Relaxed point defects in YBiO3 (R3c)

Each is one defect in a periodic cell, named by the atoms that it adds and removes. Nearby atoms may have rearranged, and its site needn't be the most stable one. Unless it was free, the lattice is the bulk crystal's, which may come from another functional.

Zr in place of one Y atom (Bi12O36Y11Zr, charge +1), loosely relaxed in r2SCAN:
60
Lattice="6.0545 -6.9911 -5.0082 -3.0273 8.7389 -5.0082 6.0545 6.9911 5.0082" pbc="T T T"
Zr 3.043 1.752 -9.972
O 2.51 3.265 -8.425
Bi 3.011 1.737 -6.821
O 4.398 -0.194 -5.858
O 6.675 1.526 -5.876
O 4.016 3.896 -5.862
O 1.396 5.018 -5.87
O 7.426 5.025 -5.879
O 3.695 6.746 -5.839
Y 6.04 3.484 -5.035
Bi 6.053 0.005 -4.331
Bi 3.017 5.215 -4.331
Bi 9.029 5.273 -4.333
O 2.401 -0.231 -3.375
O 8.463 -0.213 -3.357
O 5.039 2.195 -3.361
O 1.636 3.243 -3.367
O 7.708 3.286 -3.364
O 5.432 5.023 -3.355
O 8.022 7.532 -3.432
O -1.458 8.421 -3.42
O 2.36 10.293 -3.391
O 8.117 -3.061 -3.31
O 4.662 -1.972 -3.339
O -0.644 4.994 -3.316
O 2.017 7.44 -3.345
O 4.654 8.556 -3.346
Y 6.083 -3.494 -2.512
Y 3.027 1.728 -2.528
Y 9.098 1.746 -2.529
Y -0.015 6.969 -2.512
Y 6.035 7.019 -2.531
Bi 6.065 3.521 -1.854
Bi 9.119 -1.756 -1.841
Bi 3.043 -1.734 -1.847
Bi -0.016 3.466 -1.843
Bi 3.003 8.73 -1.836
O 4.067 0.412 -0.873
O 9.733 3.294 -0.867
O 7.063 5.691 -0.896
O 4.386 6.789 -0.873
O 6.694 8.536 -0.88
O 10.322 0.507 -0.828
O 1.339 1.306 -0.833
O 7.545 1.482 -0.834
O 3.579 3.223 -0.831
O 0.982 5.665 -0.838
O 4.038 11.049 -0.841
O 3.505 13.925 -0.834
Y 6.099 -0.013 -0.022
Y 3.014 5.234 -0.016
Y 9.069 5.256 -0.03
Y 6.044 10.495 -0.018
Bi 3.077 1.681 0.682
Bi 9.131 1.79 0.684
Bi 6.04 6.999 0.659
O 8.076 3.915 1.631
O 4.678 5.025 1.612
O 5.038 9.17 1.614
Y 6.052 3.505 2.464

Zr in place of one Y atom (Bi12O36Y11Zr, charge -1), loosely relaxed in r2SCAN:
60
Lattice="6.0545 -6.9911 -5.0082 -3.0273 8.7389 -5.0082 6.0545 6.9911 5.0082" pbc="T T T"
O 2.553 3.318 -8.517
Bi 2.881 1.8 -6.957
O 6.627 1.504 -5.957
O 3.966 3.959 -5.886
O 7.412 4.973 -5.869
O 3.688 6.799 -5.865
O 4.432 -0.279 -5.827
O 1.351 5.101 -5.848
Y 5.982 3.453 -5.082
Bi 6.006 0.046 -4.368
Bi 3.05 5.295 -4.309
Bi 8.985 5.27 -4.279
O 8.006 7.54 -3.556
O -1.421 8.38 -3.631
O 5 2.092 -3.512
O 5.429 5.011 -3.455
O 2.355 10.288 -3.463
O 7.668 3.148 -3.425
O 1.648 3.295 -3.355
O 1.943 7.457 -3.445
O 4.66 8.528 -3.43
O 8.069 -3.007 -3.301
O 4.637 -1.907 -3.29
O 2.36 -0.185 -3.34
O 8.67 -0.19 -3.325
O -0.686 4.982 -3.286
Y -0.071 6.982 -2.565
Y 6.053 -3.449 -2.507
Y 3.067 1.793 -2.532
Y 9.131 1.781 -2.459
Y 3.038 12.117 -2.472
Y 6.043 7.017 -2.331
Bi 6.17 3.621 -1.895
Bi 3.02 8.567 -1.871
Bi 9.118 -1.784 -1.81
Bi 3.044 -1.733 -1.781
Bi 0.037 3.552 -1.761
O 7.33 5.42 -1.362
O 4.079 6.689 -1.311
O 6.817 8.888 -1.318
O 4.06 0.46 -0.896
O 1.022 5.659 -0.884
O 1.366 1.404 -0.836
O 7.55 1.549 -0.818
O 3.542 3.251 -0.829
O 9.785 3.295 -0.789
O 4.041 10.991 -0.758
O 3.536 13.782 -0.785
O 10.204 0.498 -0.741
Y 6.095 0.054 -0.054
Y 9.02 5.244 -0.008
Y 3.06 5.272 -0.026
Y 6.067 10.459 -0.005
Bi 3.059 1.695 0.676
Bi 9.143 1.705 0.759
Bi 6.043 6.94 1.611
O 8.023 4.004 1.694
O 4.7 4.919 1.655
O 5.113 9.142 1.695
Zr 6.092 6.956 4.873

Zr in place of one Y atom (Bi12O36Y11Zr, atomic moments summing to 0.8 μB), loosely relaxed in r2SCAN:
60
Lattice="6.0545 -6.9911 -5.0082 -3.0273 8.7389 -5.0082 6.0545 6.9911 5.0082" pbc="T T T"
O 2.545 3.301 -8.458
Bi 2.892 1.792 -6.861
O 6.653 1.495 -5.93
O 3.966 3.946 -5.873
O 7.41 4.982 -5.902
O 1.358 5.11 -5.857
O 3.715 6.79 -5.86
O 4.419 -0.256 -5.824
Y 5.994 3.455 -5.079
Y 0.007 3.498 -5.023
Zr -2.979 8.718 -5.019
Bi 6.004 0.046 -4.348
Bi 3.053 5.286 -4.308
Bi 8.974 5.277 -4.33
O -1.43 8.376 -3.562
O 5.01 2.094 -3.507
O 8.003 7.552 -3.491
O 2.325 10.316 -3.502
O 2.297 -0.199 -3.381
O 7.695 3.228 -3.417
O 1.653 3.286 -3.365
O 5.424 5.015 -3.432
O 1.963 7.453 -3.415
O 4.658 8.544 -3.408
O 8.111 -3.025 -3.289
O 4.631 -1.914 -3.294
O 8.61 -0.194 -3.335
O -0.688 4.964 -3.285
Y 6.076 -3.45 -2.506
Y 3.064 1.768 -2.546
Y 9.124 1.78 -2.499
Y -0.063 6.966 -2.541
Y 3.027 12.145 -2.524
Y 6.035 7.024 -2.361
Bi 6.154 3.615 -1.878
Bi 3.023 8.586 -1.855
Bi 3.04 -1.765 -1.797
Bi 9.116 -1.758 -1.809
Bi 0.048 3.537 -1.778
O 7.216 5.454 -1.207
O 4.127 6.758 -1.176
O 6.824 8.783 -1.156
O 4.061 0.423 -0.918
O 1.34 1.325 -0.878
O 0.995 5.621 -0.881
O 3.476 13.877 -0.852
O 10.284 0.505 -0.798
O 7.571 1.518 -0.839
O 3.531 3.232 -0.839
O 9.784 3.289 -0.828
O 4.049 11.053 -0.796
Y 6.101 0.044 -0.051
Y 9.037 5.231 -0.026
Y 3.029 5.255 -0.029
Bi 3.088 1.67 0.664
Bi 9.156 1.721 0.713
Bi 6.045 6.969 1.387
O 4.733 5.01 1.618
O 5.115 9.098 1.635
O 8.052 3.949 1.664

Zr in place of one Y atom (Bi12O36Y11Zr, charge +1), relaxed in HSE06:
60
Lattice="6.0545 -6.9911 -5.0082 -3.0273 8.7389 -5.0082 6.0545 6.9911 5.0082" pbc="T T T"
Zr 3.042 1.753 -9.973
O 2.548 3.257 -8.413
Bi 3.011 1.743 -6.845
O 4.42 -0.224 -5.85
O 6.627 1.523 -5.869
O 4.036 3.929 -5.852
O 1.421 4.977 -5.863
O 7.451 4.989 -5.868
O 3.644 6.743 -5.833
Y 6.042 3.484 -5.036
Bi 6.049 0.005 -4.365
Bi 3.018 5.215 -4.366
O 2.452 -0.233 -3.364
O 1.61 3.207 -3.353
O 7.688 3.256 -3.353
O 5.478 5.026 -3.352
O 8.01 7.568 -3.416
O -1.485 8.391 -3.403
O 2.395 10.287 -3.379
O 8.094 -3.026 -3.304
O 4.648 -2.008 -3.335
O 8.509 -0.218 -3.345
O 5.024 2.236 -3.349
O -0.597 4.994 -3.312
O 1.994 7.474 -3.338
O 4.627 8.523 -3.332
Y 6.086 -3.497 -2.512
Y 3.03 1.729 -2.522
Y 9.096 1.747 -2.527
Y -0.015 6.966 -2.512
Y 6.033 7.02 -2.531
Bi 9.121 -1.757 -1.87
Bi 3.049 -1.739 -1.88
Bi -0.021 3.466 -1.873
Bi 6.07 3.526 -1.887
Bi 2.998 8.731 -1.869
O 4.086 0.449 -0.86
O 9.686 3.292 -0.857
O 7.083 5.733 -0.884
O 4.412 6.752 -0.862
O 6.65 8.533 -0.87
O 10.337 0.547 -0.813
O 1.368 1.275 -0.813
O 7.569 1.439 -0.826
O 3.531 3.222 -0.823
O 1.003 5.704 -0.829
O 4.06 11.087 -0.835
O 3.46 13.918 -0.817
Y 6.1 -0.016 -0.019
Y 3.013 5.232 -0.013
Y 9.071 5.257 -0.029
Y 6.042 10.495 -0.019
Bi 6.038 7.001 0.626
Bi 2.973 12.264 0.64
Bi 3.08 1.684 0.651
Bi 9.133 1.795 0.651
O 8.06 3.95 1.641
O 4.655 4.988 1.624
O 5.016 9.208 1.622
Y 6.051 3.501 2.467

Zr in place of one Y atom (Bi12O36Y11Zr, atomic moments summing to 0.8 μB), loosely relaxed in HSE06:
60
Lattice="6.0545 -6.9911 -5.0082 -3.0273 8.7389 -5.0082 6.0545 6.9911 5.0082" pbc="T T T"
O 2.561 3.303 -8.444
Bi 2.856 1.808 -6.857
O 6.616 1.477 -5.921
O 3.986 3.992 -5.867
O 7.428 4.95 -5.895
O 3.689 6.798 -5.856
O 4.42 -0.283 -5.81
O 1.375 5.102 -5.842
Y 5.987 3.442 -5.074
Y 0.005 3.509 -5.013
Zr -2.946 8.725 -4.997
Bi 5.979 0.063 -4.361
Bi 8.974 5.283 -4.366
Bi 3.057 5.311 -4.337
O -1.438 8.355 -3.563
O 2.316 10.355 -3.567
O 4.988 2.073 -3.546
O 7.996 7.584 -3.461
O 2.294 -0.203 -3.372
O 7.69 3.212 -3.409
O 5.461 5.009 -3.419
O 1.938 7.468 -3.41
O 4.622 8.505 -3.383
O 8.1 -2.979 -3.284
O 4.601 -1.945 -3.28
O 8.658 -0.193 -3.336
O 1.641 3.259 -3.35
O -0.644 4.959 -3.281
Y 6.085 -3.445 -2.504
Y 3.076 1.763 -2.541
Y 9.13 1.783 -2.496
Y -0.08 6.966 -2.536
Y 3.017 12.13 -2.53
Y 6.038 7.028 -2.369
Bi 6.192 3.644 -1.89
Bi 3.026 8.519 -1.865
Bi 3.025 -1.776 -1.81
Bi 9.121 -1.74 -1.831
Bi 0.083 3.553 -1.799
O 7.218 5.455 -1.214
O 4.105 6.735 -1.209
O 6.813 8.799 -1.171
O 4.072 0.439 -0.923
O 1.352 1.301 -0.886
O 1 5.621 -0.885
O 10.32 0.526 -0.79
O 7.607 1.457 -0.845
O 3.506 3.231 -0.835
O 9.74 3.278 -0.805
O 4.071 11.092 -0.791
O 3.431 13.887 -0.849
Y 6.102 0.059 -0.044
Y 3.016 5.245 -0.027
Y 9.035 5.224 -0.018
Bi 3.123 1.666 0.641
Bi 9.175 1.718 0.674
Bi 6.047 6.977 1.465
O 4.729 5.014 1.632
O 5.118 9.097 1.636
O 8.028 3.982 1.673

Zr in place of one Y atom (Bi12O36Y11Zr, charge -1), relaxed in HSE06:
60
Lattice="6.0545 -6.9911 -5.0082 -3.0273 8.7389 -5.0082 6.0545 6.9911 5.0082" pbc="T T T"
O 2.569 3.324 -8.508
Bi 2.869 1.816 -6.968
O 6.579 1.495 -5.946
O 3.991 4.006 -5.88
O 7.436 4.941 -5.863
O 3.649 6.806 -5.854
O 4.435 -0.307 -5.821
O 1.374 5.074 -5.83
Y 5.978 3.451 -5.079
Y 0.013 3.475 -5.01
Bi 5.996 0.047 -4.395
Bi 3.056 5.314 -4.337
Bi 8.982 5.264 -4.31
O -1.434 8.356 -3.634
O 4.984 2.111 -3.527
O 8.001 7.573 -3.535
O 2.381 10.294 -3.475
O 7.667 3.138 -3.417
O 5.473 5.009 -3.439
O 1.926 7.472 -3.435
O 4.636 8.497 -3.409
O 8.055 -2.968 -3.297
O 4.61 -1.943 -3.279
O 2.378 -0.188 -3.328
O 8.71 -0.194 -3.323
O 1.626 3.257 -3.34
O -0.639 4.979 -3.28
Y -0.081 6.987 -2.564
Y 6.058 -3.446 -2.505
Y 3.083 1.793 -2.531
Y 9.129 1.78 -2.46
Y 3.03 12.106 -2.481
Y 6.044 7.021 -2.335
Bi 6.192 3.629 -1.91
Bi 3.022 8.537 -1.894
Bi 9.124 -1.781 -1.833
Bi 3.036 -1.735 -1.801
Bi 0.052 3.558 -1.791
O 7.334 5.431 -1.359
O 4.08 6.671 -1.323
O 6.811 8.888 -1.31
O 4.07 0.485 -0.893
O 1.029 5.685 -0.871
O 1.386 1.378 -0.825
O 7.582 1.491 -0.821
O 3.501 3.251 -0.824
O 9.738 3.285 -0.774
O 4.066 11.033 -0.757
O 3.492 13.786 -0.785
O 10.228 0.52 -0.735
Y 6.09 0.067 -0.045
Y 9.02 5.239 -0.007
Y 3.054 5.268 -0.028
Bi 3.06 1.689 0.65
Bi 9.147 1.704 0.728
Bi 6.043 6.944 1.622
O 8.005 4.035 1.699
O 4.684 4.906 1.665
O 5.105 9.161 1.703
Zr 6.103 6.955 4.886
